Relaxed point defects in InO (I4/mmm)

Each is one defect in a periodic cell, named by the atoms that it adds and removes. Nearby atoms may have rearranged, and its site needn't be the most stable one. Unless it was free, the lattice is the bulk crystal's, which may come from another functional.

In in place of one O atom (In25O23, charge -3), loosely relaxed in r2SCAN:
48
Lattice="-5.8713 5.8713 -4.7535 -5.8713 -5.8713 -4.7535 -3.9142 3.9142 9.5069" pbc="T T T"
In -11.844 0.426 -8.108
O -9.734 0.039 -7.361
In -9.817 -1.852 -6.292
In -9.724 1.864 -6.163
In -9.734 -1.92 -3.51
In -5.951 -2.382 -3.445
In -5.922 1.993 -3.371
In -13.598 1.932 -3.272
In -9.489 1.93 -3.297
O -5.936 -0.151 -2.653
O -3.9 -2.093 -2.622
O -5.893 4.099 -2.521
O -9.618 -0.066 -2.37
O -3.97 1.963 -2.413
O -9.648 3.927 -2.373
O -7.927 6.007 -2.41
O -11.514 1.926 -2.274
O -7.894 -2.249 -2.229
O -7.633 1.973 -2.068
In -3.987 -0.161 -1.62
In -7.696 -0.143 -1.36
In -11.588 -0.015 -1.36
In -11.631 3.9 -1.408
In -7.724 4.08 -1.379
In -6.046 -2.687 -0.354
In -3.935 -0.14 1.138
In -11.642 3.947 1.314
In -7.863 -0.119 1.39
In -7.767 3.998 1.382
O -4.209 1.91 1.73
O -7.816 1.948 2.223
O -5.86 -0.11 2.284
O -11.733 1.974 2.28
O -5.809 3.964 2.347
O -9.795 7.796 2.304
O -9.815 -0.053 2.377
O -9.717 3.955 2.351
O -11.683 5.851 2.373
O -7.748 5.9 2.508
O -7.829 -2.003 2.57
In -5.868 1.897 3.192
In -9.762 1.966 3.315
In -9.763 5.9 3.382
In -2.854 1.764 3.548
In -5.846 1.868 5.962
In -5.876 5.855 6.126
O -5.913 3.851 6.944
In -4.018 3.832 8.143

In in place of one O atom (In25O23, charge +2, atomic moments summing to 0.6 μB), loosely relaxed in r2SCAN:
48
Lattice="-5.8713 5.8713 -4.7535 -5.8713 -5.8713 -4.7535 -3.9142 3.9142 9.5069" pbc="T T T"
O -9.873 0.14 -7.056
In -9.825 -1.899 -6.111
In -9.602 1.965 -5.965
In -7.757 -3.916 -4.682
In -5.819 -1.866 -3.437
In -5.841 1.957 -3.363
In -5.812 5.801 -3.423
In -13.614 1.941 -3.317
In -9.726 1.974 -3.22
O -7.733 -2.054 -2.38
O -5.847 -0.007 -2.405
O -5.836 3.925 -2.422
O -7.73 5.968 -2.374
O -4.003 -2.101 -2.333
O -9.725 -0.017 -2.308
O -11.682 1.969 -2.311
O -7.762 1.963 -2.298
O -3.914 1.956 -2.287
O -9.725 3.945 -2.267
In -3.945 -0.066 -1.372
In -7.769 -0.023 -1.353
In -7.749 3.944 -1.35
In -11.708 0.005 -1.321
In -11.743 3.925 -1.329
In -3.953 -0.051 1.446
In -7.818 -0.027 1.388
In -11.753 3.968 1.415
In -7.762 3.961 1.382
In -3.957 3.949 1.45
O -7.808 1.959 2.302
O -9.747 3.957 2.309
O -9.76 7.788 2.297
O -7.802 -1.974 2.377
O -9.812 -0.005 2.392
O -5.883 -0.019 2.409
O -3.938 1.945 2.411
O -11.786 2.018 2.41
O -7.76 5.888 2.411
O -5.859 3.918 2.454
O -11.692 5.875 2.471
In -9.733 2.024 3.258
In -5.918 1.94 3.385
In -9.708 5.874 3.376
In -2.076 1.956 3.464
In -5.884 1.897 6.134
In -5.915 5.878 6.163
O -5.921 3.848 7.127
In -3.89 3.84 8.023

In in place of one O atom (In25O23, charge +4, atomic moments summing to 0.7 μB), loosely relaxed in r2SCAN:
48
Lattice="-5.8713 5.8713 -4.7535 -5.8713 -5.8713 -4.7535 -3.9142 3.9142 9.5069" pbc="T T T"
O -9.939 0.116 -7.166
In -9.581 1.879 -6.063
In -5.862 -1.814 -3.621
In -5.847 5.656 -3.56
In -5.862 1.933 -3.424
In -9.693 1.902 -3.242
O -7.667 -2.163 -2.469
O -5.858 -0.033 -2.468
O -5.862 3.866 -2.454
O -4.113 -2.178 -2.406
O -9.714 -0.117 -2.416
O -11.671 1.946 -2.403
O -3.928 1.927 -2.376
O -9.693 3.948 -2.408
O -7.66 6.005 -2.438
O -7.782 1.917 -2.311
In -7.799 -0.08 -1.483
In -3.9 -0.032 -1.501
In -11.713 3.923 -1.39
In -7.753 3.933 -1.391
In -3.937 3.908 -1.428
In -5.827 -1.966 -0.048
In -3.919 3.833 1.316
In -11.769 3.924 1.331
In -7.817 3.908 1.329
In -7.884 -0.038 1.378
In -3.832 0.019 1.387
In -7.815 7.75 1.482
O -5.864 -0.065 2.234
O -7.866 1.908 2.249
O -7.821 -2 2.335
O -9.864 -0.052 2.268
O -11.831 1.985 2.283
O -9.785 3.901 2.267
O -5.866 3.855 2.306
O -9.809 7.764 2.27
O -3.955 1.917 2.387
O -11.711 5.832 2.383
O -7.791 5.832 2.371
In -9.839 1.935 3.163
In -5.958 1.901 3.292
In -9.749 5.814 3.329
In -5.835 5.784 3.33
In -2.133 1.915 3.421
In -5.919 1.844 6.049
In -5.956 5.85 6.059
O -5.952 3.797 7.009
In -3.977 3.858 7.949

In in place of one O atom (In25O23, charge -2, atomic moments summing to 0.5 μB), loosely relaxed in r2SCAN:
48
Lattice="-5.8713 5.8713 -4.7535 -5.8713 -5.8713 -4.7535 -3.9142 3.9142 9.5069" pbc="T T T"
In -11.819 0.379 -8.109
O -9.754 0.099 -7.237
In -9.828 -1.869 -6.264
In -9.624 1.971 -6.162
In -9.76 -1.922 -3.498
In -5.932 -2.401 -3.419
In -5.899 1.961 -3.389
In -9.563 1.905 -3.298
In -13.629 1.973 -3.267
O -3.843 -2.078 -2.664
O -5.923 -0.171 -2.636
O -5.876 4.071 -2.527
O -9.654 -0.071 -2.363
O -3.98 1.938 -2.386
O -9.663 3.905 -2.395
O -7.9 5.987 -2.391
O -7.893 -2.232 -2.252
O -11.566 1.922 -2.282
O -7.666 1.952 -2.16
In -3.971 -0.17 -1.615
In -7.713 -0.131 -1.391
In -11.646 -0.03 -1.376
In -11.641 3.904 -1.398
In -7.731 4.034 -1.403
In -6.022 -2.586 -0.314
In -3.913 -0.132 1.155
In -11.671 3.928 1.329
In -7.857 -0.114 1.386
In -7.793 3.956 1.361
O -4.165 1.911 1.811
O -7.82 1.923 2.246
O -5.843 -0.109 2.274
O -9.825 -0.042 2.336
O -11.772 1.967 2.292
O -5.836 3.95 2.33
O -11.635 5.867 2.313
O -9.732 3.911 2.353
O -7.776 5.891 2.431
O -9.781 7.826 2.352
O -7.834 -1.971 2.576
In -5.875 1.897 3.19
In -9.785 1.936 3.326
In -9.746 5.88 3.362
In -2.784 1.772 3.542
In -5.778 1.908 5.952
In -5.901 5.858 6.114
O -5.9 3.865 6.96
In -4.014 3.874 8.152

O in place of one In atom (In23O25, charge +1), loosely relaxed in r2SCAN:
48
Lattice="-5.8713 5.8713 -4.7535 -5.8713 -5.8713 -4.7535 -3.9142 3.9142 9.5069" pbc="T T T"
O -9.959 -0.173 -7.269
In -9.906 1.963 -6.149
In -5.846 1.9 -3.441
In -9.756 1.972 -3.386
In -9.788 -1.897 -3.279
In -5.886 -1.939 -3.341
O -5.34 5.323 -3.171
O -5.729 4.076 -2.509
O -7.861 -1.905 -2.352
O -5.871 0.016 -2.373
O -11.774 1.951 -2.43
O -3.949 1.981 -2.353
O -7.715 2.072 -2.388
O -9.829 3.872 -2.386
O -7.991 5.872 -2.355
O -5.869 -3.766 -2.326
O -3.882 -1.914 -2.326
O -9.759 0.088 -2.322
In -11.764 0.067 -1.372
In -7.805 0.057 -1.374
In -11.752 3.873 -1.423
In -7.855 4.035 -1.424
In -3.953 0.007 -1.327
In -3.823 3.817 -1.251
In -11.7 3.853 1.3
In -7.773 3.946 1.347
In -7.832 7.763 1.298
In -3.958 0.022 1.409
In -11.766 0.069 1.397
In -7.791 0.068 1.384
O -7.857 -1.981 2.35
O -9.766 3.908 2.287
O -9.773 0.043 2.433
O -5.9 -0.009 2.435
O -7.798 2.006 2.381
O -3.962 2.01 2.372
O -5.866 3.988 2.431
O -11.86 5.727 2.363
O -7.86 5.882 2.397
O -9.87 7.782 2.411
O -11.737 2.004 2.454
In -1.91 1.898 3.279
In -9.832 5.802 3.334
In -9.733 2.033 3.417
In -5.857 1.99 3.388
In -5.954 1.897 6.145
O -5.892 3.966 7.156
In -3.928 3.907 7.812

O in place of one In atom (In23O25, charge -1), loosely relaxed in r2SCAN:
48
Lattice="-5.8713 5.8713 -4.7535 -5.8713 -5.8713 -4.7535 -3.9142 3.9142 9.5069" pbc="T T T"
O -9.623 -0.024 -6.997
In -9.896 1.911 -6.198
In -9.697 -1.942 -6.145
O -6.859 4.923 -4.252
In -9.715 -1.975 -3.379
In -9.837 2.047 -3.42
In -5.943 -1.884 -3.304
In -5.892 2.069 -3.292
In -13.688 1.988 -3.242
O -7.612 5.583 -3.148
O -3.799 1.952 -2.497
O -3.937 -1.909 -2.45
O -9.818 0.041 -2.437
O -7.955 2.027 -2.396
O -9.812 4.051 -2.363
O -5.95 -3.756 -2.301
O -5.947 0.085 -2.321
O -11.731 2.032 -2.29
O -7.895 -1.864 -2.21
O -5.814 3.512 -1.806
In -3.929 0.042 -1.47
In -7.782 4.022 -1.474
In -11.674 -0.009 -1.379
In -7.745 -3.803 -1.293
In -7.912 0.128 -1.335
In -11.714 3.995 -1.306
In -3.962 -0.003 1.247
In -11.642 -0.009 1.386
In -11.738 3.973 1.439
In -7.843 3.966 1.379
In -7.932 -0.004 1.494
O -5.933 0.034 2.336
O -11.627 1.949 2.306
O -3.757 1.803 2.428
O -7.878 2.002 2.415
O -5.813 3.853 2.355
O -9.778 3.996 2.432
O -11.752 5.946 2.431
O -7.771 5.885 2.46
O -9.771 7.826 2.451
O -7.894 -1.949 2.609
O -9.805 -0.042 2.664
In -5.841 1.938 3.362
In -9.803 2.04 3.454
In -9.807 5.9 3.461
In -5.875 1.942 6.14
O -5.852 3.89 7.101
In -4.043 3.846 8.261

O in place of one In atom (In23O25, charge -3), loosely relaxed in r2SCAN:
48
Lattice="-5.8713 5.8713 -4.7535 -5.8713 -5.8713 -4.7535 -3.9142 3.9142 9.5069" pbc="T T T"
O -9.634 0.018 -7.197
In -9.839 -1.835 -6.197
In -9.784 1.863 -6.199
In -9.806 -1.875 -3.413
In -9.736 1.902 -3.428
In -5.799 -1.946 -3.273
In -5.784 1.902 -3.286
In -13.765 2.092 -3.319
O -3.75 -2.015 -2.412
O -7.86 -1.854 -2.43
O -7.793 1.826 -2.402
O -11.77 2.017 -2.427
O -3.798 1.986 -2.356
O -9.684 3.779 -2.424
O -9.831 0.03 -2.297
O -5.751 -0.031 -2.278
O -5.88 3.742 -2.262
O -5.886 -3.676 -2.104
O -8.21 5.882 -1.715
In -7.827 -3.845 -1.352
In -3.628 -0.015 -1.382
In -11.79 0.072 -1.403
In -11.597 3.906 -1.36
In -7.756 3.864 -1.362
In -7.785 -0.019 -1.337
O -1.753 0.132 -0.092
In -11.725 0.107 1.322
In -3.644 -0.028 1.387
In -7.79 3.846 1.4
In -11.639 3.896 1.41
In -7.78 -0.063 1.477
O -3.886 2.058 2.262
O -7.839 5.909 2.312
O -5.784 -0.074 2.386
O -9.79 0.03 2.387
O -11.665 1.977 2.436
O -11.599 5.836 2.392
O -7.754 1.878 2.46
O -9.679 3.866 2.472
O -5.89 3.932 2.457
O -9.793 7.854 2.529
O -7.891 -1.911 2.672
In -5.742 1.89 3.337
In -9.715 5.85 3.445
In -9.737 1.927 3.464
In -5.777 1.867 6.071
O -5.829 3.923 6.658
In -4.135 3.966 8.117

O in place of one In atom (In23O25, charge -2, atomic moments summing to 0.6 μB), loosely relaxed in r2SCAN:
48
Lattice="-5.8713 5.8713 -4.7535 -5.8713 -5.8713 -4.7535 -3.9142 3.9142 9.5069" pbc="T T T"
O -9.647 0.032 -7.258
In -9.84 -1.808 -6.234
In -9.784 1.853 -6.223
In -9.797 -1.875 -3.438
In -9.721 1.916 -3.447
In -5.827 -1.942 -3.259
In -5.799 1.895 -3.28
In -13.771 2.118 -3.268
O -3.741 -2.017 -2.454
O -9.633 3.812 -2.452
O -7.87 -1.841 -2.411
O -7.791 1.816 -2.384
O -11.749 2.049 -2.435
O -3.786 1.981 -2.378
O -9.836 0.037 -2.337
O -5.878 3.757 -2.309
O -5.733 -0.036 -2.178
O -5.894 -3.679 -2.114
In -3.638 -0.03 -1.561
O -8.135 5.893 -1.61
In -11.771 0.08 -1.421
In -11.582 3.93 -1.382
In -7.81 -3.807 -1.293
In -7.837 -0.017 -1.304
In -7.716 3.842 -1.329
O -2.06 0.023 -0.11
In -11.698 0.141 1.307
In -7.775 3.839 1.421
In -11.629 3.909 1.384
In -7.83 -0.076 1.503
In -3.557 -0.028 1.507
O -3.845 2.027 2.222
O -5.73 -0.08 2.259
O -7.828 5.919 2.327
O -11.669 2.001 2.426
O -11.591 5.83 2.394
O -9.837 0.02 2.487
O -7.759 1.851 2.486
O -9.668 3.866 2.462
O -5.864 3.912 2.46
O -9.807 7.859 2.59
O -7.907 -1.888 2.726
In -5.725 1.87 3.303
In -9.751 1.957 3.485
In -9.709 5.829 3.456
In -5.74 1.827 6.044
O -5.798 3.916 6.618
In -4.217 3.953 8.146
